Relaxed structures from a DFT study of As on Si's site at the Si core of the basal 30° Shockley partial in SiC (P63mc)

They can include metastable forms and reference structures, such as a clean host or a free molecule. Learned potentials proposed many of the starting structures, and made any amorphous part.

The defect in the dipole's cell (AsC448Si447, charge +1), relaxed in r2SCAN:
896
Lattice="19.1785 -20.1684 -0.681 18.2296 20.1684 0.7312 0 0 12.3107" pbc="T T T"
Si 11.868 0.266 0.047
Si 20.812 -2.201 0.133
C 15.394 -0.33 0.088
C 17.271 -17.958 0.191
Si 20.836 -17.332 0.195
C 20.887 -15.442 0.249
C 20.895 -5.354 0.242
Si 19.102 -4.73 0.23
C 19.05 -2.835 0.159
C 24.432 -2.799 0.187
Si 15.489 -2.219 0.194
Si 26.206 -2.147 0.197
C 15.553 -15.435 0.285
Si 19.115 -14.808 0.26
C 19.141 -12.913 0.291
C 24.501 -12.926 0.314
Si 15.586 -12.287 0.325
Si 20.926 -12.29 0.292
C 15.592 -10.404 0.325
C 20.932 -10.398 0.303
Si 17.369 -9.772 0.302
Si 22.713 -9.764 0.324
C 17.361 -7.879 0.285
C 22.705 -7.861 0.318
Si 15.582 -7.26 0.299
Si 20.917 -7.246 0.284
C 15.562 -5.376 0.272
Si 13.781 -4.755 0.312
Si 24.472 -4.7 0.279
C 13.741 -2.863 0.276
Si 10.249 -2.317 0.337
C 13.806 -12.903 0.364
C 10.257 -10.39 0.427
C 26.288 -10.403 0.384
Si 12.037 -9.772 0.376
C 12.033 -7.892 0.357
Si 10.253 -7.284 0.418
Si 26.285 -7.216 0.392
C 10.249 -5.413 0.421
C 26.281 -5.299 0.359
Si 28.071 -9.771 0.451
C 28.067 -7.856 0.477
Si 8.479 -4.784 0.496
Si 29.899 -4.708 0.541
C 8.486 -2.906 0.535
C 31.675 -5.352 0.596
C 29.944 -2.805 0.6
Si 8.667 0.248 0.592
C 3.22 -2.845 0.665
Si 4.999 -2.221 0.65
Si 31.762 -2.2 0.687
C 5.074 -0.327 0.748
C 31.888 -0.301 0.834
Si 3.326 0.313 0.777
Si 35.426 0.321 0.837
Si 30.175 0.355 0.892
C 3.425 2.203 0.873
Si 7.05 2.788 0.938
C 8.847 2.115 0.989
C 30.206 2.246 1.025
Si 33.745 2.847 0.961
C 7.09 4.686 0.996
Si 5.303 5.338 0.964
Si 7.112 7.859 1.04
Si 28.501 3.001 1.125
Si 10.698 5.296 1.122
Si 32.021 5.378 1.069
C 10.69 7.212 1.124
C 28.491 4.838 1.16
Si 26.707 5.428 1.239
C 26.708 7.299 1.232
Si 12.473 7.852 1.206
Si 28.488 7.909 1.172
C 12.465 9.753 1.216
Si 24.926 10.401 1.228
C 24.929 12.281 1.223
Si 12.474 12.919 1.248
C 24.993 2.251 1.317
C 12.497 4.684 1.259
C 23.181 4.753 1.323
Si 16.076 5.35 1.328
Si 21.4 5.375 1.343
C 16.053 7.246 1.284
C 21.384 7.265 1.31
Si 17.827 7.876 1.304
Si 23.152 7.899 1.284
C 17.819 9.765 1.292
C 23.15 9.777 1.266
Si 14.249 10.388 1.262
Si 19.597 10.399 1.292
C 14.254 12.29 1.282
C 19.604 12.292 1.299
Si 17.829 12.914 1.308
Si 23.159 12.91 1.27
C 17.854 14.804 1.339
C 23.174 14.792 1.3
Si 16.084 15.436 1.338
Si 21.411 15.431 1.337
Si 25.029 0.357 1.42
C 14.34 2.19 1.423
C 19.705 2.215 1.428
Si 12.523 2.786 1.354
Si 17.915 2.837 1.427
Si 23.211 2.869 1.372
C 17.865 4.726 1.359
C 16.133 17.333 1.399
Si 17.925 17.963 1.416
C 23.324 -0.303 1.523
Si 19.801 0.321 1.535
C 18.004 19.859 1.495
C 18.057 -0.322 1.575
Si 14.45 0.298 1.601
C 19.932 -17.959 1.72
Si 18.17 -17.328 1.739
C 16.392 -2.847 1.733
C 21.726 -2.825 1.696
Si 18.147 -2.211 1.686
Si 23.492 -2.189 1.688
C 12.662 -0.351 1.695
C 18.216 -15.439 1.793
Si 16.449 -14.804 1.824
Si 21.793 -14.815 1.797
C 21.818 -12.916 1.828
Si 18.253 -12.289 1.834
C 18.26 -10.402 1.84
Si 20.038 -9.768 1.838
C 14.694 -7.881 1.847
C 20.03 -7.872 1.825
Si 18.246 -7.253 1.817
C 18.224 -5.365 1.781
C 23.58 -5.335 1.82
Si 16.439 -4.739 1.793
Si 21.778 -4.721 1.776
C 27.209 -2.719 1.819
Si 12.827 -2.234 1.808
C 16.471 -12.913 1.855
Si 12.926 -12.272 1.914
Si 23.606 -12.294 1.851
C 12.928 -10.397 1.906
C 23.609 -10.396 1.869
Si 14.703 -9.77 1.867
Si 25.393 -9.762 1.914
C 25.387 -7.848 1.92
Si 12.913 -7.265 1.883
Si 23.596 -7.233 1.861
C 12.894 -5.379 1.867
Si 11.113 -4.757 1.944
Si 27.193 -4.665 1.904
Si 9.364 -9.772 1.975
C 9.362 -7.898 1.962
Si 7.589 -7.275 2.022
Si 28.967 -7.229 2.034
C 7.598 -5.4 2.045
C 11.066 -2.831 1.951
C 28.977 -5.318 2.05
Si 5.838 -4.749 2.105
Si 7.665 -2.258 2.117
Si 29.06 -2.192 2.141
Si 32.585 -4.727 2.159
C 5.876 -2.856 2.163
C 32.634 -2.827 2.227
Si 2.349 -2.209 2.215
C 7.826 -0.367 2.195
Si 34.437 -2.203 2.266
C 2.42 -0.314 2.293
Si 0.669 0.319 2.316
Si 6.026 0.288 2.277
As 27.625 0.544 2.316
C 34.523 -0.307 2.364
Si 32.772 0.33 2.403
C 6.125 2.175 2.445
Si 4.345 2.82 2.429
C 29.313 -0.304 2.453
C 32.847 2.219 2.496
C 4.394 4.714 2.487
Si 9.78 2.727 2.619
Si 31.102 2.866 2.569
C 9.791 4.646 2.625
C 31.126 4.751 2.614
Si 8.001 5.309 2.559
C 8.008 7.222 2.585
C 27.62 2.408 2.698
Si 29.375 5.425 2.695
C 29.377 7.297 2.703
Si 9.793 7.848 2.653
C 9.787 9.755 2.68
Si 11.57 10.39 2.745
Si 25.826 2.933 2.827
C 25.827 4.795 2.798
Si 13.395 5.329 2.8
Si 24.048 5.402 2.846
C 13.376 7.231 2.76
C 24.043 7.283 2.821
Si 15.154 7.865 2.811
Si 20.492 7.886 2.846
Si 25.816 7.907 2.778
C 15.144 9.759 2.807
C 20.486 9.77 2.83
C 25.815 9.778 2.759
Si 16.926 10.393 2.829
Si 22.262 10.404 2.81
C 11.57 12.3 2.772
C 16.933 12.291 2.842
C 22.268 12.291 2.811
Si 15.154 12.913 2.83
Si 20.496 12.915 2.839
C 11.607 2.136 2.896
C 22.355 2.23 2.932
C 15.191 4.713 2.868
C 20.527 4.736 2.894
Si 18.743 5.361 2.89
C 18.721 7.255 2.85
C 15.18 14.807 2.862
C 20.517 14.801 2.87
Si 18.751 15.435 2.887
C 18.796 17.329 2.945
C 26.003 -0.27 2.982
Si 22.435 0.336 3.048
C 17.037 2.206 2.976
Si 15.238 2.824 2.95
Si 20.571 2.849 2.953
C 15.403 -0.334 3.132
C 20.695 -0.313 3.094
Si 17.147 0.31 3.089
C 19.048 -2.835 3.24
Si 20.81 -2.201 3.214
C 17.271 -17.957 3.268
Si 20.838 -17.333 3.271
C 20.888 -15.442 3.326
Si 19.115 -14.809 3.337
C 15.562 -5.376 3.347
C 20.894 -5.354 3.322
Si 19.102 -4.73 3.309
C 13.742 -2.867 3.333
C 24.444 -2.789 3.262
Si 15.49 -2.222 3.259
Si 26.231 -2.151 3.289
Si 11.791 0.255 3.296
C 15.553 -15.435 3.362
C 13.806 -12.904 3.442
C 19.141 -12.914 3.368
C 24.499 -12.923 3.392
Si 15.587 -12.287 3.401
Si 20.926 -12.29 3.369
C 15.592 -10.404 3.4
C 20.932 -10.398 3.38
Si 17.369 -9.772 3.379
Si 22.713 -9.765 3.402
C 12.033 -7.892 3.434
C 17.362 -7.88 3.361
C 22.705 -7.862 3.396
Si 15.582 -7.261 3.376
Si 20.916 -7.246 3.363
C 26.282 -5.299 3.435
Si 13.782 -4.758 3.384
Si 24.475 -4.697 3.357
C 10.256 -10.389 3.505
C 26.288 -10.403 3.462
Si 12.037 -9.772 3.452
Si 28.071 -9.771 3.528
Si 10.253 -7.285 3.486
Si 26.285 -7.216 3.469
C 10.248 -5.415 3.492
C 28.067 -7.855 3.554
Si 8.476 -4.79 3.585
Si 29.897 -4.708 3.627
C 8.474 -2.917 3.646
Si 10.228 -2.316 3.598
C 31.674 -5.352 3.675
C 3.22 -2.844 3.737
C 29.939 -2.806 3.694
Si 5 -2.221 3.719
Si 31.756 -2.193 3.775
C 5.082 -0.326 3.792
Si 3.33 0.312 3.834
Si 8.593 0.263 3.841
C 31.864 -0.297 3.932
Si 35.427 0.321 3.915
C 3.428 2.202 3.948
Si 30.122 0.356 4.027
Si 7.036 2.803 4.023
Si 33.745 2.847 4.039
Si 5.3 5.343 4.043
C 8.812 2.139 4.086
C 30.205 2.239 4.109
C 7.082 4.696 4.075
Si 32.022 5.377 4.148
Si 7.111 7.859 4.118
C 10.217 -0.506 4.16
Si 28.485 2.937 4.248
C 28.485 4.803 4.242
Si 10.699 5.297 4.197
C 10.691 7.212 4.2
C 12.503 4.688 4.33
Si 26.71 5.421 4.322
C 26.709 7.295 4.309
Si 12.473 7.851 4.283
Si 28.487 7.911 4.251
C 12.465 9.753 4.294
C 23.15 9.777 4.343
Si 14.249 10.388 4.339
Si 24.926 10.402 4.305
C 24.929 12.282 4.3
Si 12.474 12.919 4.326
Si 23.159 12.91 4.345
C 24.998 2.263 4.392
Si 12.536 2.796 4.426
Si 23.217 2.869 4.449
C 17.864 4.725 4.437
C 23.182 4.754 4.4
Si 16.074 5.348 4.406
Si 21.401 5.375 4.42
C 16.052 7.245 4.362
C 21.384 7.265 4.387
Si 17.827 7.876 4.382
Si 23.152 7.899 4.362
C 17.818 9.765 4.37
Si 19.597 10.399 4.37
C 14.254 12.29 4.359
C 19.604 12.292 4.377
Si 17.829 12.914 4.386
C 17.854 14.804 4.417
C 23.174 14.792 4.373
Si 16.084 15.436 4.416
Si 21.411 15.432 4.412
Si 25.096 0.377 4.52
C 14.357 2.191 4.495
C 19.703 2.215 4.508
Si 17.912 2.836 4.506
C 16.134 17.332 4.477
Si 17.925 17.963 4.494
C 23.359 -0.291 4.586
Si 19.792 0.32 4.616
C 18.004 19.858 4.574
C 18.04 -0.321 4.656
Si 14.535 0.298 4.663
C 19.934 -17.96 4.797
Si 18.17 -17.329 4.816
C 16.382 -2.843 4.811
C 21.732 -2.821 4.771
Si 18.14 -2.21 4.765
Si 23.501 -2.178 4.765
C 12.847 -0.366 4.751
C 18.216 -15.44 4.871
Si 16.449 -14.804 4.902
Si 21.79 -14.811 4.876
C 16.47 -12.912 4.932
C 21.817 -12.913 4.906
Si 18.252 -12.289 4.912
Si 23.606 -12.294 4.929
C 18.259 -10.402 4.918
C 23.61 -10.396 4.947
Si 14.707 -9.776 4.945
Si 20.038 -9.769 4.916
C 14.705 -7.894 4.925
C 20.029 -7.872 4.903
Si 18.245 -7.253 4.895
Si 23.596 -7.233 4.938
C 12.927 -5.418 4.945
C 18.221 -5.364 4.859
C 23.582 -5.335 4.895
Si 16.434 -4.738 4.871
Si 21.781 -4.719 4.853
C 27.197 -2.732 4.899
Si 12.873 -2.26 4.882
Si 12.925 -12.272 4.991
C 12.928 -10.396 4.984
Si 25.393 -9.762 4.992
C 9.365 -7.89 5.04
C 25.388 -7.847 4.998
Si 12.93 -7.285 4.961
Si 11.153 -4.837 5.018
Si 27.189 -4.665 4.984
C 11.167 -3.008 5.02
Si 9.365 -9.769 5.053
Si 7.588 -7.276 5.101
Si 28.966 -7.23 5.112
C 7.59 -5.405 5.125
C 28.974 -5.322 5.13
Si 5.829 -4.755 5.183
Si 32.586 -4.727 5.237
C 5.843 -2.869 5.243
Si 7.602 -2.25 5.199
Si 29.024 -2.153 5.224
C 32.638 -2.83 5.303
Si 2.356 -2.209 5.293
Si 34.438 -2.203 5.343
C 7.614 -0.357 5.295
C 2.438 -0.313 5.369
C 34.529 -0.307 5.44
Si 0.677 0.317 5.393
Si 5.929 0.304 5.368
C 29.16 -0.264 5.515
Si 32.781 0.33 5.473
C 6.101 2.189 5.525
Si 4.334 2.832 5.51
C 32.849 2.22 5.573
Si 31.102 2.866 5.645
C 4.388 4.721 5.565
Si 8.003 5.31 5.636
Si 9.799 2.74 5.687
C 9.797 4.653 5.702
C 31.126 4.751 5.691
C 8.008 7.222 5.663
Si 9.793 7.848 5.73
C 27.59 2.371 5.78
Si 29.374 5.424 5.765
C 13.374 7.229 5.839
C 29.377 7.297 5.777
C 9.787 9.755 5.757
C 25.816 9.78 5.836
Si 11.57 10.39 5.823
C 11.57 12.299 5.85
C 10.244 -0.515 5.899
Si 25.837 2.934 5.904
C 15.189 4.713 5.948
C 25.821 4.799 5.878
Si 13.392 5.325 5.881
Si 24.049 5.404 5.924
C 18.722 7.255 5.928
C 24.042 7.285 5.899
Si 15.154 7.864 5.889
Si 20.493 7.885 5.924
Si 25.816 7.907 5.855
C 15.144 9.758 5.884
C 20.487 9.77 5.907
Si 16.926 10.393 5.907
Si 22.262 10.404 5.887
C 16.933 12.29 5.92
C 22.269 12.292 5.889
Si 15.154 12.913 5.908
Si 20.496 12.916 5.917
C 15.18 14.806 5.939
C 20.519 14.802 5.947
C 25.949 -0.284 6.048
C 11.637 2.155 5.956
C 22.36 2.229 6.008
Si 15.234 2.823 6.031
Si 20.575 2.848 6.03
C 20.528 4.735 5.971
Si 18.744 5.361 5.968
Si 18.752 15.436 5.965
C 18.799 17.331 6.023
Si 22.451 0.336 6.117
Si 27.591 0.553 6.146
C 17.035 2.206 6.058
C 15.394 -0.33 6.243
C 20.706 -0.312 6.166
Si 11.868 0.265 6.202
Si 17.143 0.311 6.187
C 17.27 -17.958 6.346
C 19.051 -2.834 6.315
C 24.431 -2.8 6.341
Si 15.49 -2.219 6.349
Si 20.814 -2.201 6.29
Si 20.836 -17.332 6.35
C 15.552 -15.435 6.44
C 20.887 -15.442 6.404
Si 19.115 -14.808 6.415
C 19.141 -12.913 6.446
Si 20.926 -12.29 6.447
C 17.361 -7.879 6.44
Si 20.917 -7.245 6.44
C 15.562 -5.376 6.427
C 20.896 -5.354 6.398
Si 19.103 -4.73 6.385
Si 24.472 -4.699 6.435
C 13.741 -2.863 6.431
Si 26.206 -2.141 6.355
C 13.805 -12.904 6.519
C 24.501 -12.926 6.469
Si 15.586 -12.287 6.48
C 15.592 -10.404 6.48
C 20.932 -10.398 6.458
C 26.288 -10.403 6.54
Si 12.037 -9.773 6.531
Si 17.369 -9.772 6.458
Si 22.713 -9.764 6.479
C 12.033 -7.892 6.512
C 22.705 -7.861 6.473
Si 15.582 -7.26 6.454
Si 26.284 -7.215 6.548
C 26.28 -5.3 6.515
Si 13.781 -4.755 6.467
Si 10.249 -2.317 6.492
C 10.257 -10.391 6.583
Si 28.071 -9.77 6.606
C 28.067 -7.856 6.632
Si 10.253 -7.284 6.573
C 10.249 -5.413 6.577
Si 8.479 -4.784 6.651
Si 29.897 -4.703 6.699
C 8.486 -2.906 6.691
Si 8.666 0.248 6.747
C 31.674 -5.351 6.752
C 3.22 -2.845 6.821
C 29.94 -2.802 6.758
Si 4.999 -2.221 6.805
Si 31.756 -2.195 6.845
C 5.073 -0.327 6.904
Si 3.326 0.313 6.932
C 31.88 -0.298 6.992
Si 35.424 0.321 6.993
C 3.425 2.203 7.029
Si 30.146 0.344 7.069
C 8.847 2.115 7.145
Si 7.05 2.788 7.093
Si 33.743 2.846 7.117
Si 5.303 5.338 7.12
C 30.202 2.241 7.181
C 7.09 4.686 7.151
Si 32.02 5.377 7.225
Si 7.112 7.86 7.196
Si 28.482 2.974 7.301
C 28.49 4.827 7.319
Si 10.698 5.296 7.277
C 10.69 7.212 7.279
Si 28.487 7.907 7.328
C 12.497 4.684 7.414
Si 26.709 5.424 7.397
C 16.053 7.246 7.439
C 26.708 7.298 7.387
Si 12.473 7.852 7.361
Si 23.152 7.899 7.44
C 12.465 9.753 7.371
C 17.819 9.765 7.448
C 23.15 9.776 7.421
Si 14.249 10.388 7.417
Si 19.597 10.399 7.448
Si 24.926 10.401 7.383
C 14.254 12.29 7.437
C 24.929 12.281 7.379
Si 12.474 12.92 7.403
Si 23.159 12.909 7.425
C 24.999 2.253 7.472
Si 12.523 2.786 7.51
Si 23.221 2.867 7.528
C 17.865 4.726 7.514
C 23.182 4.753 7.478
Si 16.076 5.349 7.483
Si 21.402 5.374 7.499
C 21.384 7.264 7.465
Si 17.828 7.876 7.46
C 19.604 12.292 7.455
Si 17.829 12.914 7.463
C 17.853 14.804 7.494
C 23.174 14.792 7.456
Si 16.083 15.436 7.494
Si 21.411 15.431 7.492
Si 25.07 0.354 7.595
C 14.34 2.189 7.578
C 19.706 2.215 7.584
Si 17.915 2.837 7.583
C 16.133 17.333 7.555
Si 17.925 17.963 7.572
C 18.058 -0.322 7.731
C 23.342 -0.298 7.683
Si 19.803 0.321 7.691
C 18.003 19.859 7.65
Si 18.148 -2.211 7.842
Si 23.497 -2.184 7.845
C 12.662 -0.352 7.85
Si 14.45 0.298 7.756
C 19.931 -17.959 7.875
Si 18.169 -17.328 7.894
C 18.216 -15.439 7.948
C 18.225 -5.365 7.936
Si 16.44 -4.739 7.948
Si 21.78 -4.72 7.931
C 16.393 -2.846 7.888
C 21.729 -2.823 7.851
Si 16.449 -14.804 7.979
Si 21.793 -14.815 7.952
C 16.471 -12.913 8.01
C 21.818 -12.916 7.984
Si 18.253 -12.289 7.99
Si 23.606 -12.294 8.006
C 18.26 -10.402 7.995
C 23.609 -10.396 8.024
Si 14.703 -9.77 8.022
Si 20.038 -9.768 7.994
C 14.694 -7.881 8.002
C 20.03 -7.872 7.98
Si 12.913 -7.265 8.039
Si 18.247 -7.253 7.972
Si 23.596 -7.232 8.017
C 12.894 -5.379 8.023
C 23.581 -5.335 7.975
C 27.206 -2.721 7.972
Si 12.827 -2.234 7.963
Si 12.925 -12.273 8.069
C 12.927 -10.398 8.062
Si 9.364 -9.772 8.13
Si 25.393 -9.762 8.069
C 9.362 -7.898 8.117
C 25.387 -7.848 8.076
Si 11.113 -4.757 8.099
Si 27.191 -4.658 8.059
C 11.066 -2.832 8.106
Si 7.589 -7.275 8.177
Si 28.966 -7.227 8.189
C 7.598 -5.4 8.2
C 28.976 -5.318 8.206
Si 5.838 -4.749 8.26
Si 32.584 -4.725 8.314
C 5.876 -2.856 8.319
Si 7.665 -2.258 8.272
Si 29.052 -2.163 8.298
C 32.633 -2.826 8.382
Si 2.349 -2.209 8.371
Si 34.435 -2.203 8.421
C 7.826 -0.367 8.351
C 2.42 -0.314 8.448
Si 6.026 0.288 8.432
C 34.521 -0.307 8.52
Si 0.669 0.319 8.471
Si 27.635 0.55 8.505
C 29.273 -0.294 8.613
Si 32.766 0.329 8.556
C 6.125 2.175 8.6
Si 4.345 2.82 8.585
C 4.394 4.714 8.643
C 32.846 2.219 8.651
Si 31.097 2.863 8.72
Si 8.001 5.309 8.715
C 8.008 7.222 8.74
Si 9.78 2.727 8.775
C 9.791 4.646 8.781
C 31.125 4.75 8.77
Si 29.372 5.421 8.849
Si 9.793 7.848 8.808
C 9.787 9.755 8.835
C 27.62 2.368 8.864
C 13.376 7.231 8.916
C 29.376 7.295 8.859
Si 25.816 7.906 8.932
C 25.815 9.778 8.914
Si 11.57 10.39 8.901
C 11.57 12.3 8.927
Si 25.85 2.922 8.98
C 15.191 4.713 9.023
C 20.527 4.736 9.049
C 25.827 4.791 8.954
Si 13.395 5.329 8.955
Si 18.744 5.361 9.046
Si 24.052 5.4 9
C 18.721 7.255 9.006
C 24.043 7.282 8.977
Si 15.154 7.865 8.966
Si 20.493 7.885 9.002
C 15.144 9.759 8.962
C 20.486 9.77 8.985
Si 16.926 10.394 8.984
Si 22.262 10.403 8.965
C 16.932 12.291 8.997
C 22.268 12.291 8.966
Si 15.154 12.913 8.986
Si 20.496 12.915 8.994
C 15.179 14.807 9.017
C 20.517 14.801 9.025
Si 18.751 15.435 9.043
C 11.606 2.136 9.052
C 17.037 2.206 9.131
C 22.356 2.229 9.086
Si 15.237 2.824 9.105
Si 20.574 2.848 9.108
C 18.796 17.329 9.1
C 20.698 -0.312 9.249
C 26.055 -0.247 9.15
Si 17.147 0.31 9.244
Si 22.441 0.335 9.201
C 15.402 -0.335 9.287
C 17.271 -17.957 9.423
Si 20.838 -17.333 9.426
C 19.049 -2.834 9.395
C 24.448 -2.788 9.418
Si 15.49 -2.223 9.414
Si 20.811 -2.2 9.369
Si 26.233 -2.122 9.434
C 15.553 -15.434 9.517
C 20.888 -15.442 9.481
Si 19.115 -14.809 9.492
C 19.141 -12.914 9.524
C 24.499 -12.923 9.547
Si 20.926 -12.29 9.524
C 20.932 -10.398 9.536
Si 17.369 -9.772 9.534
C 17.362 -7.879 9.516
Si 15.582 -7.261 9.531
Si 20.917 -7.246 9.518
C 15.563 -5.376 9.502
C 20.895 -5.354 9.477
Si 13.782 -4.758 9.539
Si 19.102 -4.73 9.464
Si 24.478 -4.693 9.511
C 13.742 -2.867 9.488
Si 11.79 0.255 9.451
C 13.807 -12.903 9.597
Si 15.587 -12.287 9.556
C 15.592 -10.404 9.555
C 26.288 -10.403 9.618
Si 12.037 -9.772 9.607
Si 22.713 -9.764 9.557
C 12.033 -7.892 9.589
C 22.705 -7.862 9.551
Si 10.253 -7.285 9.641
Si 26.285 -7.215 9.624
C 10.248 -5.415 9.647
C 26.282 -5.299 9.59
C 10.256 -10.388 9.661
Si 28.071 -9.77 9.684
C 28.067 -7.856 9.709
Si 8.476 -4.789 9.74
C 31.673 -5.351 9.83
Si 29.896 -4.705 9.78
C 8.474 -2.917 9.801
C 29.936 -2.804 9.848
Si 10.228 -2.316 9.753
C 3.22 -2.844 9.892
Si 5 -2.221 9.875
Si 31.752 -2.191 9.928
C 5.083 -0.326 9.947
Si 3.33 0.312 9.989
Si 8.593 0.263 9.997
C 31.861 -0.295 10.089
Si 35.427 0.321 10.069
C 3.428 2.202 10.103
Si 30.111 0.354 10.154
C 8.812 2.139 10.241
Si 7.036 2.803 10.178
Si 33.745 2.848 10.192
C 7.082 4.696 10.231
Si 5.3 5.343 10.198
C 10.217 -0.506 10.316
C 30.207 2.24 10.266
Si 32.022 5.378 10.3
Si 7.111 7.859 10.274
Si 28.482 2.933 10.379
C 28.485 4.802 10.402
Si 10.699 5.297 10.352
C 10.691 7.212 10.355
Si 12.473 7.851 10.438
Si 28.487 7.911 10.405
C 12.465 9.753 10.449
C 24.998 2.262 10.547
C 12.503 4.689 10.485
Si 26.711 5.419 10.473
C 16.052 7.245 10.517
C 21.384 7.265 10.543
C 26.709 7.295 10.465
Si 17.827 7.876 10.538
Si 23.152 7.899 10.517
C 17.818 9.765 10.525
C 23.15 9.777 10.499
Si 14.249 10.388 10.494
Si 19.597 10.399 10.526
Si 24.926 10.402 10.46
C 14.254 12.29 10.515
C 19.604 12.292 10.533
C 24.929 12.282 10.455
Si 12.474 12.92 10.481
Si 17.829 12.914 10.541
Si 23.159 12.91 10.501
C 23.174 14.792 10.529
Si 25.101 0.372 10.648
C 14.357 2.191 10.65
Si 12.536 2.796 10.581
Si 23.219 2.869 10.602
C 17.864 4.725 10.592
C 23.182 4.754 10.555
Si 16.074 5.348 10.561
Si 21.402 5.375 10.575
C 17.854 14.804 10.572
Si 16.084 15.436 10.571
Si 21.411 15.432 10.567
C 16.134 17.332 10.632
Si 17.925 17.963 10.649
C 23.361 -0.29 10.744
C 19.702 2.215 10.662
Si 17.912 2.836 10.661
C 18.004 19.858 10.729
C 18.038 -0.321 10.811
Si 14.535 0.297 10.818
Si 19.791 0.32 10.768
C 21.733 -2.821 10.926
Si 18.14 -2.21 10.92
Si 23.501 -2.178 10.916
C 12.846 -0.367 10.906
C 19.934 -17.96 10.952
Si 18.171 -17.329 10.971
C 18.216 -15.44 11.026
Si 21.79 -14.811 11.031
Si 18.245 -7.253 11.05
C 18.221 -5.364 11.014
C 23.582 -5.334 11.05
Si 16.435 -4.738 11.027
Si 21.782 -4.719 11.008
C 16.382 -2.843 10.967
Si 12.873 -2.261 11.037
Si 16.449 -14.804 11.057
C 16.47 -12.912 11.088
C 21.817 -12.913 11.062
Si 12.926 -12.27 11.146
Si 18.253 -12.289 11.067
Si 23.606 -12.294 11.084
C 12.929 -10.396 11.139
C 18.259 -10.402 11.073
C 23.61 -10.396 11.103
Si 14.708 -9.776 11.1
Si 20.038 -9.769 11.072
Si 25.394 -9.761 11.147
C 14.705 -7.893 11.08
C 20.029 -7.872 11.058
Si 12.93 -7.285 11.116
Si 23.597 -7.232 11.093
C 12.928 -5.419 11.1
Si 27.189 -4.664 11.137
C 27.197 -2.731 11.054
Si 9.365 -9.768 11.208
C 9.365 -7.89 11.196
C 25.388 -7.847 11.153
Si 11.154 -4.837 11.173
C 11.167 -3.008 11.176
Si 7.588 -7.276 11.256
Si 28.966 -7.23 11.266
C 7.59 -5.405 11.281
C 28.974 -5.322 11.284
Si 5.829 -4.755 11.339
Si 32.586 -4.728 11.39
C 5.843 -2.869 11.398
Si 7.602 -2.25 11.354
Si 2.356 -2.209 11.448
Si 29.022 -2.162 11.375
C 32.639 -2.83 11.457
Si 34.439 -2.204 11.497
C 7.614 -0.357 11.451
C 2.439 -0.313 11.525
Si 0.677 0.317 11.548
Si 5.929 0.304 11.524
C 34.53 -0.307 11.595
Si 32.784 0.331 11.621
C 29.156 -0.264 11.676
C 6.101 2.189 11.68
C 32.851 2.22 11.728
Si 4.334 2.832 11.665
C 4.388 4.721 11.721
Si 9.799 2.74 11.842
Si 31.106 2.87 11.79
C 31.128 4.753 11.846
Si 8.003 5.31 11.791
C 8.008 7.222 11.818
C 27.592 2.365 11.943
C 9.797 4.653 11.858
Si 29.377 5.43 11.913
C 29.378 7.3 11.932
Si 9.793 7.848 11.886
C 9.787 9.755 11.912
C 25.822 4.797 12.034
Si 13.392 5.325 12.036
C 13.374 7.229 11.994
Si 15.154 7.864 12.044
Si 25.816 7.908 12.009
C 15.144 9.758 12.04
C 25.816 9.78 11.991
Si 11.57 10.39 11.978
Si 22.262 10.404 12.042
C 11.57 12.299 12.005
C 22.269 12.292 12.044
C 10.244 -0.515 12.055
C 11.638 2.155 12.111
Si 25.83 2.933 12.056
C 15.189 4.713 12.104
C 20.528 4.736 12.126
Si 18.744 5.361 12.123
Si 24.048 5.403 12.078
C 18.722 7.255 12.083
C 24.042 7.284 12.054
Si 20.493 7.886 12.079
C 20.487 9.771 12.063
Si 16.926 10.393 12.062
C 16.933 12.29 12.075
Si 15.155 12.912 12.063
Si 20.496 12.915 12.072
C 15.18 14.806 12.094
C 20.519 14.802 12.103
Si 18.752 15.436 12.12
C 25.951 -0.28 12.209
Si 27.582 0.551 12.211
C 17.034 2.206 12.213
C 22.357 2.229 12.162
Si 15.234 2.823 12.186
Si 20.573 2.849 12.185
C 18.799 17.331 12.178
C 20.701 -0.313 12.32
Si 17.142 0.311 12.342
Si 22.442 0.336 12.264
